Relaxed structures from a DFT study of RuCp2 adsorbed on hydroxylated monoclinic HfO2(-111), with 2.3 terminal OH, 2.3 bridging OH and 2.3 H2O per nm²

They can include metastable forms and reference structures, such as a clean host or a free molecule. Learned potentials proposed many of the starting structures, and made any amorphous part.

A slab (C10H34Hf36O84Ru), relaxed in r2SCAN+rVV10 with the first 54 atoms held:
165
Lattice="11.8704 0 0 -4.9449 11.0328 0 0 0 32" pbc="T T F"
H 5.781 0.335 5.001
H 0.175 4.016 5.002
H 6.436 7.677 5
H 2.74 1.61 5.149
H 3.403 8.965 5.148
O 3.085 2.509 5.249
H 2.27 3.106 5.204
H 9.008 5.277 5.155
O -2.521 6.178 5.25
H 8.532 6.772 5.204
O 3.746 9.864 5.249
H 2.93 10.46 5.204
O 6.57 0.337 5.549
O 7.226 7.679 5.548
O 0.965 4.016 5.55
H 7.351 2.435 5.778
H 1.745 6.111 5.779
H -3.86 9.795 5.774
O 7.866 3.129 6.224
O 2.26 6.805 6.224
O -3.345 10.486 6.223
O 10.631 0.476 6.784
O 5.026 4.154 6.785
O -0.58 7.831 6.784
O 4.208 0.469 6.934
O -1.397 4.146 6.936
O 4.867 7.824 6.936
Hf 9.511 2.274 7.338
Hf 3.906 5.952 7.338
Hf -1.699 9.63 7.337
Hf 3.778 2.548 7.42
Hf -1.828 6.225 7.42
Hf 4.438 9.903 7.42
O 8.237 0.675 7.487
O 2.632 4.353 7.487
O -2.974 8.031 7.483
Hf 6.253 0.118 7.598
O 1.75 1.951 7.561
Hf 0.649 3.796 7.598
O 8.016 5.628 7.565
Hf 6.913 7.473 7.598
O 2.41 9.307 7.561
Hf 0.501 0.396 7.899
Hf 6.766 4.074 7.9
Hf 1.161 7.751 7.899
O 5.815 2.093 8.199
O 0.21 5.771 8.199
O 6.476 9.449 8.198
O -0.583 2.231 8.48
O 5.682 5.909 8.48
O 0.077 9.586 8.479
O 8.479 3.11 8.806
O 2.873 6.789 8.806
O -2.731 10.466 8.805
O 3.74 2.853 9.464
O -1.865 6.531 9.459
O 4.401 10.206 9.456
O 6.618 0.162 9.84
O 1.017 3.842 9.84
O 7.28 7.516 9.836
O 0.205 0.294 10.023
O 6.47 3.97 10.022
O 0.864 7.646 10.022
Hf 5.458 1.996 10.364
Hf -0.143 5.672 10.358
Hf 6.124 9.347 10.359
O 4.204 0.416 10.607
Hf -0.263 2.294 10.617
O -1.403 4.092 10.588
Hf 6.001 5.973 10.615
O 4.865 7.766 10.593
Hf 0.396 9.648 10.619
O 9.65 1.68 10.829
Hf 8.511 3.488 10.807
O 4.045 5.363 10.823
Hf 2.904 7.162 10.812
O -1.563 9.039 10.817
Hf -2.704 10.839 10.81
Hf 8.395 0.094 11.035
Hf 2.788 3.783 11.049
Hf -2.819 7.46 11.042
O 1.776 1.808 11.396
O 8.031 5.486 11.391
O 2.43 9.156 11.397
O 7.233 1.938 11.576
O 1.628 5.617 11.58
O -3.979 9.292 11.567
O -1.095 6.592 11.941
O 5.157 10.243 11.94
O 4.52 2.936 11.953
O -0.234 2.689 12.62
O 6.034 6.356 12.634
O 0.417 10.003 12.629
O 8.833 3.556 12.933
O -2.374 10.895 12.943
O 3.243 7.221 12.95
O 2.436 3.683 13.2
O -3.17 7.366 13.191
O 3.098 11.028 13.181
Hf 1.48 1.704 13.517
Hf 7.755 5.384 13.52
Hf 2.145 9.059 13.528
O 0.201 0.165 13.739
Hf 7.592 1.959 13.784
Hf 1.996 5.65 13.816
Hf -3.607 9.346 13.815
O 5.605 1.408 13.893
O 6.521 3.802 13.913
O 0.014 5.095 13.935
O 0.901 7.498 13.853
Hf 4.479 3.222 13.991
Hf -1.131 6.909 13.969
O 6.29 8.793 13.986
Hf 5.134 10.591 13.972
Hf -1.273 3.512 14.088
Hf 5.008 7.193 14.104
Hf -0.612 10.851 14.099
O 9.626 1.646 14.472
O 4.034 5.297 14.494
O -1.554 8.953 14.462
O 3.22 1.624 14.624
O 9.486 5.304 14.64
O 3.885 8.983 14.642
O 6.678 6.335 15.134
O 0.365 2.629 15.2
O 1.048 10.013 15.196
H 1.569 10.738 15.6
H 0.883 3.309 15.661
O 7.263 1.529 15.823
O -3.772 9.661 15.847
O 1.653 5.459 15.875
H 6.769 6.055 16.059
O 5.829 10.768 16.135
H 10.986 0.679 16.187
H 5.916 2.417 16.192
O 5.118 3.03 16.2
H 0.364 6.348 16.193
O -0.455 6.95 16.16
H -0.104 7.849 16.235
H 6.738 10.306 16.185
H 8.066 1.509 16.353
H 7.863 3.951 16.42
H -3.045 9.422 16.424
H 2.406 5.527 16.468
H 5.442 3.838 16.631
H 4.452 5.73 16.601
H -2.762 6.205 17.192
H 5.784 8 17.3
C 8.008 4.275 17.439
C 4.723 6.035 17.606
C 8.663 5.476 17.851
C 5.427 7.229 17.97
H 7.098 2.604 18.622
C 7.609 3.555 18.608
Ru 6.594 5.489 18.598
C 4.426 5.31 18.803
H 3.901 4.368 18.857
C 8.666 5.499 19.277
C 5.561 7.237 19.39
C 8.019 4.314 19.745
C 4.946 6.054 19.904
H -2.783 6.276 19.895
H 6.045 8.005 19.972
H 7.865 4.04 20.777
H 4.888 5.772 20.943

A slab (C10H34Hf36O84Ru), relaxed in r2SCAN+rVV10 with the first 54 atoms held:
165
Lattice="11.8704 0 0 -4.9449 11.0328 0 0 0 32" pbc="T T F"
H 5.781 0.335 5.001
H 0.175 4.016 5.002
H 6.436 7.677 5
H 2.74 1.61 5.149
H 3.403 8.965 5.148
O 3.085 2.509 5.249
H 2.27 3.106 5.204
H 9.008 5.277 5.155
O -2.521 6.178 5.25
H 8.532 6.772 5.204
O 3.746 9.864 5.249
H 2.93 10.46 5.204
O 6.57 0.337 5.549
O 7.226 7.679 5.548
O 0.965 4.016 5.55
H 7.351 2.435 5.778
H 1.745 6.111 5.779
H -3.86 9.795 5.774
O 7.866 3.129 6.224
O 2.26 6.805 6.224
O -3.345 10.486 6.223
O 10.631 0.476 6.784
O 5.026 4.154 6.785
O -0.58 7.831 6.784
O 4.208 0.469 6.934
O -1.397 4.146 6.936
O 4.867 7.824 6.936
Hf 9.511 2.274 7.338
Hf 3.906 5.952 7.338
Hf -1.699 9.63 7.337
Hf 3.778 2.548 7.42
Hf -1.828 6.225 7.42
Hf 4.438 9.903 7.42
O 8.237 0.675 7.487
O 2.632 4.353 7.487
O -2.974 8.031 7.483
Hf 6.253 0.118 7.598
O 1.75 1.951 7.561
Hf 0.649 3.796 7.598
O 8.016 5.628 7.565
Hf 6.913 7.473 7.598
O 2.41 9.307 7.561
Hf 0.501 0.396 7.899
Hf 6.766 4.074 7.9
Hf 1.161 7.751 7.899
O 5.815 2.093 8.199
O 0.21 5.771 8.199
O 6.476 9.449 8.198
O -0.583 2.231 8.48
O 5.682 5.909 8.48
O 0.077 9.586 8.479
O 8.479 3.11 8.806
O 2.873 6.789 8.806
O -2.731 10.466 8.805
O 3.737 2.847 9.465
O -1.866 6.524 9.459
O 4.398 10.2 9.459
O 6.617 0.162 9.84
O 1.015 3.839 9.841
O 7.278 7.516 9.838
O 0.206 0.293 10.022
O 6.47 3.968 10.022
O 0.864 7.645 10.022
Hf 5.457 1.996 10.366
Hf -0.141 5.67 10.361
Hf 6.122 9.348 10.36
O 4.205 0.415 10.611
Hf -0.264 2.293 10.619
O -1.399 4.09 10.605
Hf 6 5.968 10.615
O 4.866 7.768 10.612
Hf 0.397 9.646 10.617
O 9.646 1.682 10.813
Hf 8.511 3.484 10.809
O 4.039 5.361 10.807
Hf 2.903 7.16 10.812
O -1.564 9.038 10.811
Hf -2.701 10.84 10.81
Hf 8.394 0.098 11.037
Hf -2.816 7.455 11.037
Hf 2.789 3.78 11.05
O 1.772 1.805 11.401
O 8.036 5.481 11.395
O 2.432 9.157 11.397
O 7.232 1.937 11.577
O 1.627 5.613 11.579
O -3.979 9.291 11.571
O -1.092 6.599 11.941
O 5.176 10.283 11.939
O 4.52 2.939 11.954
O -0.249 2.647 12.633
O 6.01 6.302 12.628
O 0.41 9.991 12.627
O 8.832 3.541 12.942
O 3.227 7.214 12.947
O -2.381 10.892 12.94
O 2.431 3.676 13.203
O -3.173 7.355 13.184
O 3.095 11.025 13.18
Hf 1.481 1.699 13.527
Hf 7.745 5.377 13.523
Hf 2.138 9.054 13.528
Hf 7.593 1.954 13.796
Hf 1.991 5.644 13.818
Hf -3.616 9.322 13.8
O 0.234 0.141 13.863
O 5.604 1.409 13.886
O 6.518 3.806 13.924
O 0.004 5.09 13.921
O 0.893 7.495 13.862
O 6.267 8.773 13.9
Hf 4.479 3.225 13.998
Hf -1.135 6.904 13.973
Hf 5.128 10.581 13.973
Hf -1.275 3.501 14.101
Hf 5 7.182 14.093
Hf -0.612 10.852 14.094
O 9.632 1.625 14.484
O 4.036 5.292 14.486
O -1.578 8.975 14.483
O 3.219 1.616 14.632
O 9.484 5.307 14.636
O 3.885 8.98 14.634
O 0.38 2.645 15.203
O 6.672 6.354 15.158
O 1.046 10.015 15.19
H 1.565 10.736 15.601
H 0.893 3.337 15.654
H 7.178 7.019 15.655
O 7.255 1.522 15.823
O 1.653 5.442 15.869
O -3.946 9.081 15.855
H 5.907 2.426 16.195
O 5.116 3.047 16.193
H 0.352 6.334 16.198
O -0.464 6.937 16.16
H 6.64 10.023 16.19
O 5.817 10.61 16.159
H 11.096 0.48 16.261
H -0.111 7.834 16.255
H 8.046 1.529 16.37
H -3.152 9.095 16.397
H 7.79 4.027 16.461
H 2.406 5.502 16.464
H 5.449 3.858 16.615
H 4.511 5.705 16.668
H 9.039 6.206 17.391
C 7.958 4.255 17.502
H 5.791 7.932 17.53
C 4.72 5.962 17.698
C 8.604 5.426 17.997
C 5.404 7.134 18.149
H 7.061 2.498 18.573
C 7.569 3.45 18.62
Ru 6.544 5.371 18.738
H 3.849 4.236 18.834
C 4.372 5.181 18.847
C 8.613 5.349 19.423
C 5.476 7.076 19.574
C 7.976 4.13 19.809
C 4.842 5.871 20.005
H 9.033 6.083 20.093
H 5.932 7.816 20.213
H 7.83 3.782 20.82
H 4.735 5.541 21.026

A slab (C10H34Hf36O84Ru), relaxed in r2SCAN+rVV10 with the first 54 atoms held:
165
Lattice="11.8704 0 0 -4.9449 11.0328 0 0 0 32" pbc="T T F"
H 5.781 0.335 5.001
H 0.175 4.016 5.002
H 6.436 7.677 5
H 2.74 1.61 5.149
H 3.403 8.965 5.148
O 3.085 2.509 5.249
H 2.27 3.106 5.204
H 9.008 5.277 5.155
O -2.521 6.178 5.25
H 8.532 6.772 5.204
O 3.746 9.864 5.249
H 2.93 10.46 5.204
O 6.57 0.337 5.549
O 7.226 7.679 5.548
O 0.965 4.016 5.55
H 7.351 2.435 5.778
H 1.745 6.111 5.779
H -3.86 9.795 5.774
O 7.866 3.129 6.224
O 2.26 6.805 6.224
O -3.345 10.486 6.223
O 10.631 0.476 6.784
O 5.026 4.154 6.785
O -0.58 7.831 6.784
O 4.208 0.469 6.934
O -1.397 4.146 6.936
O 4.867 7.824 6.936
Hf 9.511 2.274 7.338
Hf 3.906 5.952 7.338
Hf -1.699 9.63 7.337
Hf 3.778 2.548 7.42
Hf -1.828 6.225 7.42
Hf 4.438 9.903 7.42
O 8.237 0.675 7.487
O 2.632 4.353 7.487
O -2.974 8.031 7.483
Hf 6.253 0.118 7.598
O 1.75 1.951 7.561
Hf 0.649 3.796 7.598
O 8.016 5.628 7.565
Hf 6.913 7.473 7.598
O 2.41 9.307 7.561
Hf 0.501 0.396 7.899
Hf 6.766 4.074 7.9
Hf 1.161 7.751 7.899
O 5.815 2.093 8.199
O 0.21 5.771 8.199
O 6.476 9.449 8.198
O -0.583 2.231 8.48
O 5.682 5.909 8.48
O 0.077 9.586 8.479
O 8.479 3.11 8.806
O 2.873 6.789 8.806
O -2.731 10.466 8.805
O 3.738 2.848 9.465
O -1.866 6.525 9.459
O 4.399 10.201 9.459
O 6.617 0.163 9.84
O 1.015 3.839 9.841
O 7.278 7.516 9.838
O 0.206 0.293 10.022
O 6.47 3.969 10.022
O 0.865 7.646 10.022
Hf 5.458 1.997 10.366
Hf -0.142 5.671 10.361
Hf 6.122 9.349 10.36
O 4.205 0.415 10.61
Hf -0.264 2.293 10.619
O -1.399 4.091 10.604
Hf 6 5.969 10.615
O 4.866 7.769 10.611
Hf 0.396 9.647 10.617
O 9.647 1.683 10.814
Hf 8.511 3.485 10.809
O 4.04 5.361 10.808
Hf 2.903 7.16 10.812
O -1.564 9.038 10.812
Hf -2.702 10.84 10.81
Hf 8.393 0.099 11.037
Hf 2.789 3.781 11.05
Hf -2.817 7.456 11.037
O 1.772 1.806 11.401
O 8.036 5.482 11.394
O 2.432 9.158 11.397
O 7.232 1.938 11.577
O 1.627 5.613 11.579
O -3.979 9.292 11.571
O -1.092 6.599 11.941
O 5.175 10.282 11.939
O 4.519 2.938 11.953
O -0.249 2.649 12.633
O 6.011 6.306 12.628
O 0.411 9.994 12.627
O 8.832 3.542 12.942
O 3.227 7.216 12.947
O -2.38 10.893 12.94
O 2.431 3.677 13.203
O -3.172 7.356 13.184
O 3.095 11.027 13.181
Hf 1.482 1.7 13.526
Hf 7.746 5.378 13.522
Hf 2.139 9.055 13.528
Hf 7.593 1.956 13.797
Hf 1.991 5.646 13.817
Hf -3.615 9.323 13.8
O 0.234 0.142 13.86
O 5.604 1.41 13.889
O 6.517 3.808 13.92
O 0.005 5.091 13.921
O 0.893 7.496 13.86
O 6.268 8.774 13.903
Hf 4.479 3.226 13.997
Hf -1.135 6.905 13.973
Hf 5.129 10.582 13.973
Hf -1.275 3.502 14.101
Hf 5 7.184 14.092
Hf -0.612 10.854 14.094
O 9.633 1.626 14.484
O 4.036 5.293 14.484
O -1.577 8.976 14.482
O 3.219 1.617 14.632
O 9.484 5.308 14.635
O 3.885 8.981 14.634
O 0.38 2.646 15.203
O 6.671 6.353 15.156
O 1.046 10.015 15.191
H 1.565 10.735 15.604
H 0.893 3.337 15.654
H 7.176 7.012 15.662
O 7.256 1.538 15.827
O 1.652 5.445 15.869
O -3.943 9.092 15.856
H 5.909 2.441 16.198
O 5.115 3.058 16.193
H 0.353 6.337 16.197
O -0.464 6.94 16.158
H 6.644 10.031 16.189
O 5.819 10.615 16.157
H 11.095 0.487 16.258
H -0.111 7.837 16.253
H 8.048 1.544 16.374
H -3.15 9.108 16.398
H 7.774 4.045 16.471
H 2.404 5.508 16.465
H 5.444 3.874 16.61
H 4.492 5.719 16.654
H 9.023 6.238 17.37
C 7.94 4.289 17.509
H 5.768 7.965 17.477
C 4.7 5.995 17.68
C 8.586 5.467 17.986
C 5.383 7.176 18.109
H 7.041 2.549 18.605
C 7.549 3.501 18.638
Ru 6.525 5.425 18.727
H 3.832 4.289 18.847
C 4.354 5.234 18.843
C 8.594 5.412 19.413
C 5.457 7.144 19.535
C 7.956 4.199 19.817
C 4.824 5.946 19.987
H 9.015 6.155 20.073
H 5.912 7.896 20.16
H 7.809 3.866 20.833
H 4.719 5.633 21.015

A slab (C10H34Hf36O84Ru), relaxed in r2SCAN+rVV10 with the first 54 atoms held:
165
Lattice="11.8704 0 0 -4.9449 11.0328 0 0 0 32" pbc="T T F"
H 5.781 0.335 5.001
H 0.175 4.016 5.002
H 6.436 7.677 5
H 2.74 1.61 5.149
H 3.403 8.965 5.148
O 3.085 2.509 5.249
H 2.27 3.106 5.204
H 9.008 5.277 5.155
O -2.521 6.178 5.25
H 8.532 6.772 5.204
O 3.746 9.864 5.249
H 2.93 10.46 5.204
O 6.57 0.337 5.549
O 7.226 7.679 5.548
O 0.965 4.016 5.55
H 7.351 2.435 5.778
H 1.745 6.111 5.779
H -3.86 9.795 5.774
O 7.866 3.129 6.224
O 2.26 6.805 6.224
O -3.345 10.486 6.223
O 10.631 0.476 6.784
O 5.026 4.154 6.785
O -0.58 7.831 6.784
O 4.208 0.469 6.934
O -1.397 4.146 6.936
O 4.867 7.824 6.936
Hf 9.511 2.274 7.338
Hf 3.906 5.952 7.338
Hf -1.699 9.63 7.337
Hf 3.778 2.548 7.42
Hf -1.828 6.225 7.42
Hf 4.438 9.903 7.42
O 8.237 0.675 7.487
O 2.632 4.353 7.487
O -2.974 8.031 7.483
Hf 6.253 0.118 7.598
O 1.75 1.951 7.561
Hf 0.649 3.796 7.598
O 8.016 5.628 7.565
Hf 6.913 7.473 7.598
O 2.41 9.307 7.561
Hf 0.501 0.396 7.899
Hf 6.766 4.074 7.9
Hf 1.161 7.751 7.899
O 5.815 2.093 8.199
O 0.21 5.771 8.199
O 6.476 9.449 8.198
O -0.583 2.231 8.48
O 5.682 5.909 8.48
O 0.077 9.586 8.479
O 8.479 3.11 8.806
O 2.873 6.789 8.806
O -2.731 10.466 8.805
O 3.737 2.85 9.465
O -1.867 6.523 9.461
O 4.399 10.2 9.458
O 6.617 0.162 9.839
O 1.015 3.84 9.842
O 7.279 7.515 9.839
O 0.206 0.293 10.022
O 6.47 3.97 10.022
O 0.864 7.645 10.022
Hf 5.457 1.997 10.365
Hf -0.141 5.671 10.363
Hf 6.122 9.347 10.359
O 4.205 0.414 10.609
Hf -0.264 2.294 10.617
O -1.399 4.091 10.606
Hf 6 5.969 10.62
O 4.866 7.769 10.613
Hf 0.395 9.646 10.615
O 9.646 1.684 10.812
Hf 8.509 3.487 10.81
O 4.04 5.361 10.81
Hf 2.903 7.158 10.813
O -1.566 9.036 10.809
Hf -2.701 10.839 10.809
Hf 8.393 0.103 11.033
Hf -2.816 7.452 11.04
Hf 2.789 3.781 11.052
O 1.772 1.806 11.399
O 8.033 5.481 11.402
O 2.433 9.157 11.394
O 7.232 1.94 11.573
O 1.628 5.614 11.582
O -3.98 9.289 11.572
O -1.089 6.599 11.944
O 5.177 10.287 11.935
O 4.517 2.937 11.952
O -0.247 2.647 12.63
O 6.007 6.307 12.635
O 0.407 9.987 12.624
O 8.829 3.538 12.941
O -2.382 10.889 12.935
O 3.228 7.216 12.952
O 2.432 3.678 13.207
O -3.172 7.354 13.188
O 3.095 11.03 13.176
Hf 1.482 1.697 13.522
Hf 7.741 5.376 13.533
Hf 2.137 9.059 13.518
Hf 7.594 1.96 13.797
Hf 1.996 5.646 13.828
Hf -3.617 9.32 13.794
O 0.237 0.139 13.868
O 5.607 1.408 13.881
O 6.51 3.809 13.921
O 0.012 5.088 13.928
O 0.896 7.499 13.875
O 6.262 8.774 13.893
Hf 4.479 3.221 13.997
Hf -1.134 6.904 13.98
Hf 5.128 10.583 13.965
Hf -1.274 3.502 14.096
Hf 4.997 7.184 14.104
Hf -0.613 10.854 14.092
O 9.637 1.623 14.479
O 4.044 5.29 14.493
O -1.581 8.978 14.487
O 3.215 1.609 14.623
O 9.488 5.299 14.628
O 3.88 8.991 14.636
O 0.377 2.639 15.204
O 6.683 6.376 15.175
O 1.048 10.027 15.175
H 7.196 7.096 15.586
H 1.564 10.731 15.614
H 0.895 3.324 15.659
O 7.267 1.568 15.83
O -3.958 9.031 15.847
O 1.661 5.473 15.881
H 11.151 0.471 16.228
H 5.946 2.411 16.184
O 5.104 2.972 16.18
H 0.353 6.316 16.18
O -0.491 6.892 16.16
H 6.625 9.993 16.197
O 5.83 10.614 16.157
H -0.185 7.793 16.332
H 8.05 1.576 16.388
H -3.159 9.036 16.383
H 2.39 5.633 16.492
H 2.109 8.078 16.517
H 5.334 3.788 16.645
H 4.798 5.577 16.655
H 3.957 9.774 17.448
C 2.29 8.288 17.558
C 4.867 5.712 17.726
H 6.497 7.236 17.922
C 3.266 9.205 18.052
C 5.763 6.602 18.395
H 3.309 4.309 18.528
H 0.798 6.998 18.628
C 4.065 5.056 18.716
C 1.596 7.723 18.673
Ru 3.707 7.204 18.806
C 3.178 9.206 19.478
C 5.515 6.498 19.797
C 2.148 8.293 19.862
C 4.469 5.544 19.996
H 3.786 9.791 20.15
H 6.028 7.046 20.572
H 4.06 5.241 20.947
H 1.839 8.072 20.872
